Relaxed structures from a DFT study of a vacancy of Zr in ZrSiO4 (I41/amd)

They can include metastable forms and reference structures, such as a clean host or a free molecule. Learned potentials proposed many of the starting structures, and made any amorphous part.

A periodic cell (O120Si30Zr29, charge -2), relaxed in HSE06:
179
Lattice="-9.9233 3.3078 -8.9489 3.3078 9.9233 8.9489 9.9233 -3.3078 -8.9489" pbc="T T T"
O -0.396 1.761 -15.385
Si -0.094 0.216 -14.769
O 1.464 3.345 -14.215
O 1.188 0.11 -13.796
Zr 3.31 0.032 -13.415
Si 0.159 3.216 -13.387
O -3.316 2.057 -12.993
O 3.409 2.062 -12.949
O -0.149 4.476 -12.415
O 0.076 2.061 -12.245
Si -3.277 3.287 -11.948
Si 3.345 3.315 -11.937
O 2.092 -0.018 -11.5
O 4.528 -0.027 -11.495
O 2.087 6.611 -11.495
O -4.507 3.339 -10.884
O 2.1 3.348 -10.88
O -2.087 3.257 -10.842
O 4.527 3.302 -10.816
Zr -6.599 3.326 -10.455
Si 3.307 -0.01 -10.433
Zr -0.001 3.298 -10.428
Si 3.302 6.626 -10.426
O 6.608 -1.208 -10.017
O -0.006 1.211 -9.972
O 6.606 1.216 -10.021
O 0.007 5.395 -10.042
O -3.35 1.207 -9.361
O 3.273 1.216 -9.371
O -3.254 5.382 -9.384
O 3.314 5.411 -9.351
O 3.295 7.826 -9.323
Zr 3.313 3.308 -8.962
Si 0.011 6.611 -8.962
Si 6.596 0.006 -8.928
Zr -3.307 3.296 -8.948
O -7.832 3.359 -8.561
O -5.404 3.305 -8.539
O -1.21 3.308 -8.52
O 1.217 3.32 -8.53
O 5.378 3.313 -8.506
O 1.201 -0.005 -7.853
O 5.308 -0.003 -7.918
O -1.193 6.602 -7.877
O 1.232 6.618 -7.889
O 5.376 6.645 -7.882
O 7.696 0.016 -7.78
Zr 3.284 0.003 -7.453
Si -6.632 3.315 -7.47
Zr -3.293 6.609 -7.46
Zr 3.303 6.631 -7.455
Si 0.007 3.312 -7.447
Si 6.605 3.318 -7.449
O 3.296 9.159 -7.082
O -3.31 2.097 -7.04
O 3.292 2.118 -7.044
O -3.298 4.517 -7.04
O 3.304 4.564 -7.028
O 6.58 -2.13 -6.369
O 0.009 2.096 -6.379
O 6.593 2.113 -6.365
O -6.587 4.501 -6.372
O 0.014 4.532 -6.381
O 6.603 4.54 -6.38
O 0.02 8.691 -6.402
Zr 6.615 -0.025 -6.062
Zr -6.644 6.622 -6.054
Si -3.307 3.305 -5.962
Si 3.306 3.329 -5.967
Zr -0.009 6.616 -5.955
Zr 6.618 6.634 -5.962
O 4.532 0.007 -5.569
O -4.507 6.61 -5.583
O 2.106 6.699 -5.568
O 4.506 6.688 -5.576
O 8.885 -0.613 -5.541
O 2.097 -0.004 -5.541
O -2.082 6.619 -5.532
O -4.518 3.29 -4.885
O -2.087 3.312 -4.895
O 2.091 3.321 -4.899
O 4.523 3.314 -4.898
O 8.705 3.344 -4.878
O -2.103 9.902 -4.888
O 2.051 9.856 -4.755
Si 3.326 -0.005 -4.485
Zr 6.626 3.3 -4.478
Si -3.324 6.617 -4.481
Si 3.311 6.651 -4.476
Zr 0 3.304 -4.441
Zr -0.034 9.905 -4.438
O 0.009 1.196 -4.068
O 6.744 1.169 -4.104
O 6.598 5.409 -4.06
O -0.013 7.821 -4.065
O 6.594 7.84 -4.058
O 0.018 5.402 -4.049
O -6.487 7.873 -4
O -3.31 1.215 -3.382
O 3.32 1.214 -3.419
O -3.317 5.402 -3.406
O 3.308 5.407 -3.441
O 9.901 5.4 -3.406
O -3.341 7.836 -3.408
O 3.35 7.838 -3.381
Zr -3.291 3.313 -2.966
Zr 3.293 3.31 -2.985
Zr 9.917 3.299 -3.009
Si -0.002 6.617 -2.964
Si 6.603 6.624 -2.985
Zr -3.323 9.921 -2.979
Zr 3.299 9.904 -2.904
O -1.209 3.264 -2.578
O 1.217 3.259 -2.579
O 5.419 3.276 -2.579
O 7.839 3.305 -2.576
O -1.234 9.891 -2.547
O 1.197 9.9 -2.5
O -5.401 9.976 -2.54
O 1.233 -0.077 -1.968
O 5.396 6.607 -1.907
O 7.825 6.631 -1.917
O -1.249 6.66 -1.945
O 1.248 6.67 -1.948
Si 0.004 3.282 -1.451
Si 6.63 3.296 -1.497
Zr -3.29 6.617 -1.485
Zr 3.285 6.598 -1.487
Zr 9.913 6.626 -1.495
Si -0.03 9.88 -1.449
O 3.336 2.095 -1.105
O 3.328 4.513 -1.109
O 9.92 4.521 -1.08
O -3.341 8.722 -1.069
O -3.301 11.153 -1.07
O 3.315 8.702 -1.041
O -0.001 4.635 -0.64
O -0.003 1.965 -0.54
O 6.658 4.524 -0.442
O -0.032 8.685 -0.367
O 6.589 8.701 -0.41
Zr -0.005 0.053 -0.124
Si 3.346 3.304 -0.002
Zr 6.611 6.608 -0.004
Si -3.324 9.938 0
Si 3.293 9.913 0.032
Zr -0.007 6.467 0.081
O -2.126 6.646 0.411
O 2.115 6.615 0.407
O 4.535 6.606 0.42
O 8.704 6.604 0.414
O 11.127 6.647 0.386
O 4.651 3.31 0.971
O 2.232 3.295 1.121
O -2.123 9.933 1.088
O 2.079 9.93 1.094
Si 3.314 6.617 1.488
Si 9.928 6.605 1.48
Zr -0.017 9.908 1.496
O 6.625 5.403 1.907
O -0.032 5.491 1.893
O 6.612 7.831 1.915
O 0.016 7.932 2.011
O 3.297 7.841 2.548
O 3.355 5.427 2.581
O -3.346 12.018 2.55
Si 0 6.637 2.981
Si 6.61 6.614 2.983
Zr 3.293 9.918 2.988
O -1.234 9.968 3.422
O 1.215 9.963 3.426
O 1.208 6.603 4.088
O 5.402 6.638 4.063
Zr 3.306 6.586 4.471
Si -0.009 9.934 4.482
O 3.302 8.687 4.853
O 6.654 8.705 5.537
Si 3.311 9.89 5.929
O 2.083 9.846 6.984

A periodic cell (O120Si30Zr29, charge -4), relaxed in HSE06:
179
Lattice="-9.9233 3.3078 -8.9489 3.3078 9.9233 8.9489 9.9233 -3.3078 -8.9489" pbc="T T T"
O -0.005 1.101 -16.024
O 1.343 3.311 -14.256
O 1.212 -0.003 -13.819
Zr 3.302 0.022 -13.417
Si -0.001 3.308 -13.427
O -3.37 2.052 -12.954
O 3.366 2.066 -12.959
O 0 2.092 -12.304
O -0.001 4.524 -12.304
Zr -0.003 0.014 -11.934
Si -3.323 3.302 -11.938
Si 3.321 3.314 -11.938
O 2.087 0 -11.514
O 4.519 -0.021 -11.502
O 2.095 6.643 -11.495
O -2.102 3.298 -10.859
O 2.101 3.318 -10.859
O -4.525 3.308 -10.838
O 4.524 3.308 -10.838
Zr -0.001 3.308 -10.458
Si 3.298 -0.001 -10.439
Zr -6.627 3.313 -10.447
Si 3.312 6.661 -10.422
O 6.612 -1.212 -10.044
O 0.002 1.217 -10.004
O 6.605 1.214 -10.049
O -0.003 5.399 -10.004
O -3.313 1.204 -9.381
O 3.267 1.225 -9.382
O -3.269 5.391 -9.382
O 3.312 5.412 -9.381
O 3.308 7.853 -9.333
Zr -3.309 3.301 -8.961
Zr 3.308 3.315 -8.961
Si 6.59 0.001 -8.949
Si -0.006 6.619 -8.942
O -7.804 3.284 -8.546
O -5.387 3.309 -8.519
O -1.216 3.301 -8.528
O 1.215 3.315 -8.528
O 5.386 3.307 -8.519
O 5.286 -0.001 -7.984
O 1.213 -0.001 -7.865
O -1.214 6.617 -7.865
O 1.21 6.609 -7.872
O 5.404 6.61 -7.876
O 7.716 0.005 -7.839
Zr 3.319 0.002 -7.45
Si -6.612 3.302 -7.455
Si -0.001 3.308 -7.457
Si 6.611 3.313 -7.455
Zr -3.321 6.614 -7.45
Zr 3.305 6.628 -7.464
O -3.31 2.094 -7.049
O 3.3 2.098 -7.042
O -3.302 4.518 -7.042
O 3.308 4.522 -7.049
O 3.308 8.595 -6.931
O 6.591 -2.12 -6.368
O 0.007 2.092 -6.386
O 6.59 2.119 -6.367
O -6.591 4.497 -6.367
O -0.008 4.524 -6.386
O 6.623 4.535 -6.388
O 0.001 8.695 -6.395
Zr 0.006 -0.001 -5.953
Zr 6.755 -0.002 -6.036
Si -3.312 3.303 -5.972
Si 3.31 3.313 -5.972
Zr -6.756 6.618 -6.036
Zr -0.007 6.617 -5.953
Zr 6.615 6.616 -5.96
Si 3.306 9.898 -5.965
O 4.544 -0.001 -5.581
O -4.546 6.617 -5.581
O 2.103 -0.005 -5.533
O -2.105 6.62 -5.533
O 2.083 6.576 -5.532
O 4.532 6.57 -5.535
O 8.579 -0.004 -5.307
O -4.52 3.29 -4.894
O -2.091 3.306 -4.91
O 2.09 3.31 -4.91
O 4.519 3.326 -4.894
O 8.71 3.311 -4.87
O -2.096 9.902 -4.889
O 2.094 9.914 -4.865
Si 3.352 -0.005 -4.492
Zr -0.001 3.308 -4.456
Zr 6.62 3.286 -4.468
Si -3.353 6.62 -4.492
Si 3.309 6.606 -4.475
Zr 0.005 9.935 -4.467
O 0.009 1.206 -4.055
O -0.01 5.409 -4.055
O 6.628 5.399 -4.053
O -0.001 7.832 -4.076
O 6.602 7.832 -4.053
O 6.556 1.242 -4.01
O -6.555 7.872 -4.005
O -3.309 1.22 -3.401
O 3.335 1.213 -3.419
O -3.336 5.403 -3.419
O 3.308 5.395 -3.4
O 9.902 5.403 -3.412
O -3.356 7.837 -3.415
O 3.328 7.828 -3.412
Zr -3.294 3.31 -2.98
Zr 3.293 3.305 -2.98
Zr 9.925 3.294 -2.985
Si -0.007 6.63 -2.976
Si 6.615 6.616 -2.983
Zr -3.308 9.923 -2.983
O -1.217 3.308 -2.61
O 1.216 3.308 -2.61
O 5.403 3.329 -2.553
O 7.835 3.308 -2.565
O -1.222 9.875 -2.55
O -5.395 9.972 -2.551
O 1.212 9.896 -2.547
O 1.256 -0.061 -1.961
O -1.257 6.677 -1.961
O 1.241 6.674 -1.956
O 5.398 6.602 -1.913
O 7.831 6.629 -1.913
Si -0.001 3.308 -1.487
Si 6.624 3.309 -1.49
Zr -3.297 6.61 -1.498
Zr 3.285 6.611 -1.497
Zr 9.945 6.621 -1.497
Si -0.005 9.879 -1.473
O 3.317 2.094 -1.1
O 3.31 4.52 -1.095
O 9.905 4.52 -1.072
O -3.33 8.711 -1.076
O 3.325 8.712 -1.072
O -3.287 11.135 -1.076
O 0.003 1.964 -0.659
O -0.004 4.651 -0.658
O 6.66 4.533 -0.43
O -0.002 8.686 -0.385
O 6.57 8.698 -0.43
Si 3.333 3.307 0
Zr 6.615 6.616 -0.005
Si -3.308 9.923 -0.001
Si 3.312 9.92 0.007
Zr 0.001 0.14 0.071
Zr -0.002 6.475 0.071
O -2.121 6.64 0.403
O 2.118 6.641 0.402
O 4.535 6.607 0.422
O 8.695 6.624 0.422
O 11.112 6.591 0.402
O 4.636 3.309 0.965
O 2.206 3.303 1.11
O -2.097 9.929 1.073
O 2.097 9.93 1.077
Si 3.313 6.62 1.49
Si 9.917 6.611 1.49
Zr 0.001 9.911 1.485
O 6.621 5.404 1.911
O 0.004 5.515 1.874
O 6.609 7.827 1.911
O -0.002 7.944 2.018
O 3.331 5.428 2.581
O 3.306 7.844 2.554
O -3.317 12.004 2.561
Si 0 6.641 2.984
Si 6.615 6.616 2.985
O -1.226 9.969 3.414
O 1.224 9.963 3.417
O 1.213 6.625 4.083
O 5.403 6.637 4.059
Zr 3.302 6.604 4.482
Si -0.002 9.933 4.473
O 3.307 8.707 4.873
O 6.663 8.702 5.534
Si 3.313 9.909 5.973
O 2.065 9.865 6.993

A periodic cell (O120Si30Zr29, charge -2), relaxed in DD-r2SCAN (25.7% exact exchange):
179
Lattice="-9.8774 3.2925 -8.9279 3.2925 9.8774 8.9279 9.8774 -3.2925 -8.9279" pbc="T T T"
O -0.393 1.726 -15.359
Si -0.091 0.191 -14.739
O 1.451 3.321 -14.185
O 1.186 0.099 -13.774
Zr 3.298 0.027 -13.386
Si 0.151 3.193 -13.365
O -3.294 2.044 -12.96
O 3.393 2.049 -12.918
O -0.157 4.45 -12.401
O 0.072 2.045 -12.227
Si -3.259 3.269 -11.922
Si 3.331 3.298 -11.912
O 2.084 -0.019 -11.47
O 4.511 -0.029 -11.466
O 2.077 6.576 -11.467
O -4.485 3.321 -10.868
O 2.088 3.332 -10.865
O -2.076 3.237 -10.822
O 4.507 3.286 -10.799
Si 3.295 -0.01 -10.411
Zr -6.567 3.308 -10.434
Zr 0 3.278 -10.408
Si 3.288 6.594 -10.405
O 6.583 -1.208 -9.992
O 6.581 1.208 -9.996
O 0.008 5.365 -10.017
O -0.002 1.203 -9.946
O 3.262 1.212 -9.356
O -3.24 5.353 -9.369
O -3.333 1.197 -9.346
O 3.3 5.386 -9.335
O 3.28 7.792 -9.315
Si 6.576 0.002 -8.911
Zr -3.291 3.277 -8.929
Zr 3.299 3.296 -8.941
Si 0.011 6.577 -8.944
O -7.8 3.34 -8.532
O -5.378 3.286 -8.517
O -1.204 3.29 -8.497
O 1.214 3.303 -8.508
O 5.354 3.295 -8.483
O 5.294 -0.006 -7.906
O -1.188 6.567 -7.866
O 1.227 6.586 -7.878
O 5.351 6.614 -7.87
O 1.202 -0.007 -7.841
O 7.675 0.009 -7.772
Si -6.599 3.296 -7.454
Zr 3.277 0.004 -7.438
Si 0.008 3.293 -7.432
Si 6.576 3.3 -7.434
Zr -3.278 6.576 -7.445
Zr 3.289 6.617 -7.438
O 3.279 9.077 -7.059
O -3.293 2.081 -7.022
O 3.28 2.108 -7.026
O -3.283 4.492 -7.022
O 3.29 4.548 -7.008
O 6.552 -2.123 -6.36
O 0.011 2.082 -6.372
O 6.566 2.099 -6.359
O -6.551 4.478 -6.363
O 0.016 4.508 -6.373
O 6.573 4.517 -6.372
O 0.02 8.646 -6.393
Zr 6.6 -0.028 -6.052
Si -3.29 3.285 -5.951
Si 3.293 3.316 -5.957
Zr -6.615 6.588 -6.044
Zr 6.589 6.599 -5.95
Zr -0.008 6.582 -5.943
O 4.52 0.005 -5.553
O -4.487 6.576 -5.569
O 4.488 6.657 -5.558
O 8.845 -0.632 -5.538
O 2.093 -0.006 -5.526
O -2.072 6.584 -5.517
O 2.096 6.669 -5.549
O -4.496 3.27 -4.881
O -2.074 3.293 -4.892
O 2.082 3.304 -4.895
O 4.505 3.297 -4.894
O 8.664 3.328 -4.874
O -2.091 9.853 -4.884
O 2.043 9.799 -4.751
Si 3.318 -0.007 -4.478
Zr 6.596 3.281 -4.469
Si -3.309 6.583 -4.474
Si 3.297 6.617 -4.466
Zr 0.003 3.285 -4.433
Zr -0.032 9.856 -4.43
O 0.012 1.188 -4.056
O 6.721 1.161 -4.092
O -0.013 7.782 -4.052
O 0.02 5.373 -4.035
O 6.568 5.379 -4.046
O -6.457 7.832 -3.993
O 6.567 7.802 -4.045
O -3.292 1.206 -3.383
O 3.309 1.207 -3.419
O -3.302 5.373 -3.406
O 3.294 5.378 -3.44
O 9.859 5.369 -3.405
O -3.326 7.798 -3.408
O 3.337 7.799 -3.377
Zr -3.273 3.294 -2.962
Zr 3.279 3.292 -2.98
Zr 9.871 3.278 -3.006
Si 0 6.584 -2.958
Si 6.575 6.59 -2.98
Zr -3.307 9.873 -2.975
Zr 3.286 9.853 -2.898
O -1.202 3.245 -2.57
O 1.214 3.24 -2.571
O 5.393 3.256 -2.57
O 7.804 3.287 -2.567
O -1.228 9.841 -2.538
O 1.195 9.849 -2.491
O -5.374 9.927 -2.533
O 1.23 -0.078 -1.968
O -1.242 6.628 -1.946
O 1.244 6.639 -1.949
O 5.372 6.574 -1.909
O 7.792 6.596 -1.92
Si 0.006 3.264 -1.45
Si 6.6 3.277 -1.495
Zr -3.275 6.584 -1.483
Zr 3.272 6.564 -1.484
Zr 9.871 6.591 -1.494
Si -0.028 9.829 -1.448
O 3.319 2.081 -1.1
O 3.313 4.49 -1.103
O 9.876 4.497 -1.074
O -3.326 8.679 -1.064
O -3.285 11.101 -1.064
O 3.304 8.658 -1.035
O 0.002 4.611 -0.646
O -0.002 1.955 -0.546
O 6.627 4.501 -0.447
O -0.03 8.638 -0.373
O 6.562 8.659 -0.416
Zr -0.003 0.05 -0.121
Si 3.323 3.285 -0.004
Zr 6.583 6.576 -0.006
Si -3.307 9.889 -0.002
Si 3.283 9.865 0.031
Zr -0.006 6.436 0.082
O -2.114 6.616 0.412
O 2.106 6.583 0.409
O 4.517 6.574 0.423
O 8.666 6.571 0.415
O 11.082 6.612 0.392
O 4.623 3.291 0.963
O 2.214 3.276 1.111
O -2.11 9.883 1.078
O 2.072 9.882 1.084
Si 3.3 6.584 1.483
Si 9.884 6.571 1.475
Zr -0.015 9.857 1.49
O 6.596 5.375 1.904
O -0.035 5.452 1.893
O 6.586 7.794 1.913
O 0.02 7.884 2.005
O 3.284 7.804 2.535
O -3.326 11.957 2.537
O 3.341 5.399 2.567
Si 0.001 6.595 2.972
Si 6.581 6.581 2.973
Zr 3.283 9.87 2.979
O -1.225 9.914 3.415
O 1.213 9.911 3.419
O 5.378 6.606 4.045
O 1.204 6.565 4.07
Zr 3.292 6.553 4.457
Si -0.006 9.883 4.468
O 3.29 8.644 4.846
O 6.627 8.661 5.516
Si 3.299 9.842 5.914
O 2.076 9.8 6.962

A periodic cell (O120Si30Zr29, charge -4), relaxed in DD-r2SCAN (25.7% exact exchange):
179
Lattice="-9.8774 3.2925 -8.9279 3.2925 9.8774 8.9279 9.8774 -3.2925 -8.9279" pbc="T T T"
O -0.005 1.105 -15.981
O 1.337 3.296 -14.217
O 1.208 -0.001 -13.791
Zr 3.288 0.022 -13.386
Si -0.001 3.292 -13.395
O -3.356 2.041 -12.92
O 3.352 2.056 -12.925
O 0 2.081 -12.279
O -0.001 4.504 -12.279
Zr -0.003 0.014 -11.906
Si -3.308 3.286 -11.911
Si 3.307 3.299 -11.911
O 2.078 0 -11.481
O 4.501 -0.021 -11.47
O 2.084 6.614 -11.463
O -4.505 3.292 -10.817
O -2.092 3.282 -10.839
O 2.091 3.302 -10.839
O 4.504 3.293 -10.817
Si 3.284 -0.001 -10.414
Zr -6.596 3.297 -10.422
Zr -0.001 3.292 -10.434
Si 3.296 6.632 -10.397
O 6.584 -1.209 -10.016
O 0.002 1.212 -9.975
O 6.577 1.209 -10.02
O -0.003 5.372 -9.975
O -3.297 1.197 -9.364
O 3.255 1.22 -9.364
O -3.256 5.365 -9.364
O 3.296 5.388 -9.364
O 3.293 7.82 -9.315
Si 6.568 0.001 -8.928
Zr -3.294 3.284 -8.941
Zr 3.293 3.301 -8.941
Si -0.007 6.588 -8.92
O -7.768 3.266 -8.521
O -5.361 3.293 -8.495
O -1.212 3.285 -8.503
O 1.211 3.3 -8.503
O 5.36 3.292 -8.495
O 5.27 -0.001 -7.967
O 1.211 -0.001 -7.851
O -1.212 6.585 -7.851
O 1.204 6.579 -7.858
O 5.378 6.58 -7.863
O 7.689 0.004 -7.826
Zr 3.307 0.002 -7.433
Si -6.58 3.287 -7.438
Si -0.001 3.292 -7.439
Si 6.579 3.298 -7.438
Zr -3.308 6.582 -7.433
Zr 3.289 6.599 -7.446
O -3.294 2.081 -7.028
O 3.286 2.088 -7.021
O -3.287 4.497 -7.021
O 3.292 4.503 -7.028
O 3.293 8.563 -6.912
O 6.559 -2.111 -6.358
O 0.007 2.081 -6.376
O 6.557 2.108 -6.358
O -6.558 4.477 -6.358
O -0.008 4.504 -6.376
O 6.592 4.516 -6.378
O 0 8.653 -6.384
Zr 6.723 -0.002 -6.026
Si -3.296 3.286 -5.959
Si 3.295 3.299 -5.959
Zr -6.724 6.587 -6.026
Si 3.291 9.861 -5.951
Zr 0.008 -0.001 -5.938
Zr -0.009 6.585 -5.938
Zr 6.584 6.585 -5.946
O 4.527 -0.001 -5.564
O -4.528 6.585 -5.564
O 2.095 -0.004 -5.515
O 2.072 6.548 -5.515
O 4.511 6.542 -5.518
O -2.096 6.589 -5.515
O 8.54 -0.004 -5.289
O -4.5 3.273 -4.888
O -2.08 3.289 -4.904
O 2.079 3.295 -4.904
O 4.499 3.312 -4.888
O 8.668 3.293 -4.863
O -2.086 9.855 -4.883
O 2.083 9.87 -4.859
Si 3.339 -0.004 -4.482
Zr 6.589 3.27 -4.458
Si -3.34 6.589 -4.482
Si 3.293 6.577 -4.465
Zr 0.005 9.888 -4.457
Zr -0.001 3.292 -4.445
O -0.001 7.796 -4.062
O 0.01 1.201 -4.04
O 6.524 1.236 -3.997
O -0.011 5.384 -4.04
O 6.597 5.373 -4.038
O -6.523 7.836 -3.992
O 6.572 7.797 -4.038
O -3.293 1.214 -3.398
O 3.321 1.208 -3.416
O -3.322 5.376 -3.416
O 3.292 5.37 -3.398
O 9.856 5.376 -3.409
O -3.343 7.801 -3.412
O 3.313 7.794 -3.409
Zr -3.278 3.294 -2.973
Zr 3.277 3.29 -2.973
Zr 9.879 3.278 -2.978
Si -0.007 6.6 -2.968
Si 6.584 6.585 -2.976
Zr -3.293 9.877 -2.976
O -1.212 3.292 -2.6
O 1.211 3.293 -2.6
O 7.799 3.292 -2.553
O 5.375 3.313 -2.542
O -1.217 9.827 -2.539
O 1.208 9.848 -2.535
O -5.369 9.927 -2.539
O 1.25 -0.063 -1.959
O -1.251 6.648 -1.959
O 1.235 6.645 -1.954
O 5.372 6.572 -1.913
O 7.796 6.598 -1.913
Si -0.001 3.292 -1.484
Si 6.592 3.293 -1.486
Zr -3.282 6.58 -1.494
Zr 3.27 6.581 -1.493
Zr 9.899 6.589 -1.493
Si -0.005 9.83 -1.469
O 3.299 2.083 -1.092
O 3.292 4.501 -1.088
O 9.857 4.499 -1.064
O -3.316 8.67 -1.068
O 3.312 8.67 -1.064
O -3.27 11.085 -1.068
O 0.003 1.955 -0.662
O -0.004 4.63 -0.662
O 6.627 4.512 -0.433
O -0.001 8.642 -0.387
O 6.542 8.658 -0.433
Si 3.308 3.292 0
Zr 6.584 6.585 -0.005
Si -3.293 9.877 -0.001
Si 3.298 9.874 0.007
Zr 0.001 0.138 0.075
Zr -0.002 6.447 0.075
O -2.111 6.611 0.407
O 2.108 6.612 0.406
O 4.515 6.578 0.427
O 8.654 6.592 0.427
O 11.061 6.558 0.406
O 4.606 3.293 0.961
O 2.187 3.288 1.102
O -2.086 9.882 1.065
O 2.087 9.883 1.07
Si 3.298 6.59 1.487
Si 9.871 6.58 1.487
Zr 0.002 9.863 1.482
O 6.589 5.378 1.911
O 0.004 5.48 1.875
O 6.58 7.792 1.911
O -0.002 7.899 2.016
O 3.292 7.81 2.543
O 3.318 5.403 2.57
O -3.3 11.947 2.55
Si 0 6.601 2.977
Si 6.584 6.585 2.978
O -1.22 9.92 3.41
O 1.219 9.914 3.413
O 5.377 6.607 4.045
O 1.208 6.592 4.069
Zr 3.287 6.574 4.471
Si -0.002 9.885 4.463
O 3.292 8.666 4.866
O 6.634 8.661 5.516
Si 3.298 9.863 5.96
O 2.056 9.817 6.974

A periodic cell (O120Si30Zr29, charge -2), relaxed in r2SCAN:
179
Lattice="-9.9343 3.3114 -8.9818 3.3114 9.9343 8.9818 9.9343 -3.3114 -8.9818" pbc="T T T"
O -0.388 1.735 -15.471
Si -0.091 0.192 -14.83
O 1.456 3.345 -14.278
O 1.194 0.099 -13.857
Zr 3.317 0.028 -13.467
Si 0.152 3.212 -13.445
O -3.316 2.054 -13.038
O 3.409 2.061 -12.997
O -0.158 4.477 -12.475
O 0.078 2.057 -12.299
Si -3.278 3.287 -11.994
Si 3.35 3.316 -11.984
O 2.096 -0.02 -11.54
O 4.538 -0.029 -11.535
O 2.088 6.613 -11.537
O -4.511 3.342 -10.932
O -2.086 3.255 -10.887
O 4.535 3.304 -10.864
O 2.1 3.352 -10.929
Si 3.314 -0.011 -10.473
Zr -6.604 3.327 -10.497
Zr 0.001 3.297 -10.471
Si 3.307 6.631 -10.468
O 6.622 -1.215 -10.052
O 6.62 1.216 -10.056
O 0.007 5.395 -10.079
O -0.001 1.211 -10.007
O -3.352 1.205 -9.403
O 3.281 1.219 -9.412
O -3.258 5.383 -9.425
O 3.319 5.416 -9.391
O 3.299 7.838 -9.371
Si 6.615 0.003 -8.964
Zr -3.309 3.295 -8.983
Zr 3.318 3.314 -8.995
Si 0.011 6.615 -8.998
O -5.408 3.306 -8.569
O 1.222 3.322 -8.56
O -7.845 3.361 -8.585
O -1.212 3.308 -8.549
O 5.384 3.313 -8.535
O 5.324 -0.005 -7.953
O 1.209 -0.007 -7.888
O -1.196 6.605 -7.913
O 1.235 6.624 -7.925
O 5.382 6.653 -7.917
O 7.724 0.012 -7.819
Zr 3.295 0.003 -7.482
Si -6.637 3.315 -7.499
Si 0.008 3.312 -7.477
Si 6.614 3.319 -7.479
Zr -3.298 6.613 -7.49
Zr 3.308 6.653 -7.482
O -3.312 2.092 -7.064
O 3.298 2.119 -7.068
O -3.301 4.519 -7.064
O 3.309 4.574 -7.052
O 3.3 9.128 -7.103
O 6.588 -2.134 -6.399
O 0.012 2.093 -6.409
O 6.605 2.11 -6.397
O -6.59 4.505 -6.402
O 0.016 4.535 -6.411
O 6.61 4.545 -6.41
O 0.021 8.695 -6.431
Zr 6.637 -0.027 -6.09
Zr -6.655 6.627 -6.081
Si -3.309 3.304 -5.987
Si 3.312 3.335 -5.993
Zr -0.009 6.62 -5.979
Zr 6.627 6.638 -5.986
O 8.884 -0.63 -5.563
O 2.103 -0.007 -5.56
O 4.546 0.006 -5.589
O -4.515 6.614 -5.603
O -2.083 6.622 -5.55
O 2.107 6.706 -5.583
O 4.515 6.695 -5.592
O -4.523 3.289 -4.909
O -2.085 3.312 -4.92
O 2.093 3.323 -4.923
O 4.532 3.316 -4.923
O 8.714 3.347 -4.904
O -2.102 9.909 -4.913
O 2.054 9.856 -4.78
Si 3.337 -0.007 -4.505
Zr 0.002 3.304 -4.461
Zr 6.634 3.3 -4.496
Si -3.329 6.621 -4.501
Si 3.316 6.655 -4.493
Zr -0.033 9.913 -4.457
O 0.012 1.196 -4.08
O 6.76 1.169 -4.118
O 0.02 5.402 -4.059
O 6.606 5.409 -4.072
O -0.013 7.828 -4.077
O 6.605 7.848 -4.07
O -6.495 7.878 -4.017
O 3.314 5.408 -3.46
O -3.311 1.214 -3.403
O 3.328 1.215 -3.439
O -3.322 5.403 -3.426
O 9.916 5.399 -3.425
O -3.346 7.843 -3.428
O 3.356 7.844 -3.398
Zr -3.292 3.313 -2.98
Zr 3.299 3.311 -2.998
Zr 9.929 3.297 -3.025
Si 0 6.622 -2.976
Si 6.613 6.628 -2.998
Zr -3.325 9.929 -2.993
Zr 3.305 9.91 -2.917
O -1.21 3.263 -2.584
O 1.222 3.258 -2.584
O 5.424 3.274 -2.586
O 7.85 3.307 -2.583
O -1.235 9.897 -2.554
O 1.203 9.906 -2.507
O -5.404 9.984 -2.549
O 1.238 -0.078 -1.979
O -1.25 6.665 -1.957
O 1.252 6.675 -1.96
O 5.402 6.612 -1.92
O 7.838 6.634 -1.931
Si 0.006 3.282 -1.458
Si 6.638 3.296 -1.505
Zr -3.293 6.622 -1.492
Zr 3.291 6.602 -1.493
Zr 9.928 6.629 -1.503
Si -0.028 9.885 -1.457
O 3.337 2.092 -1.106
O 3.331 4.517 -1.11
O 9.933 4.524 -1.082
O -3.345 8.728 -1.071
O -3.303 11.166 -1.071
O 3.323 8.707 -1.042
O 0.001 4.634 -0.643
O -0.002 1.968 -0.54
O 6.665 4.527 -0.45
O -0.029 8.686 -0.375
O 6.601 8.707 -0.418
Zr -0.003 0.05 -0.121
Si 3.342 3.304 -0.003
Zr 6.621 6.613 -0.006
Si -3.326 9.947 -0.002
Si 3.302 9.922 0.031
Zr -0.006 6.471 0.083
O 2.117 6.62 0.411
O 4.544 6.611 0.424
O 8.715 6.608 0.417
O -2.125 6.654 0.415
O 11.146 6.65 0.393
O 4.65 3.31 0.97
O 2.221 3.297 1.117
O -2.121 9.94 1.085
O 2.083 9.939 1.091
Si 3.32 6.622 1.492
Si 9.941 6.608 1.484
Zr -0.015 9.913 1.499
O 6.634 5.404 1.915
O -0.034 5.478 1.904
O 6.624 7.839 1.923
O 0.021 7.93 2.016
O 3.361 5.429 2.583
O 3.303 7.85 2.551
O -3.345 12.026 2.553
Si 0.001 6.632 2.988
Si 6.619 6.619 2.991
Zr 3.302 9.927 2.997
O -1.233 9.971 3.435
O 1.221 9.969 3.44
O 1.212 6.601 4.094
O 5.408 6.644 4.07
Zr 3.311 6.59 4.484
Si -0.006 9.94 4.495
O 3.308 8.692 4.875
O 6.666 8.71 5.55
Si 3.318 9.898 5.95
O 2.087 9.857 7.005
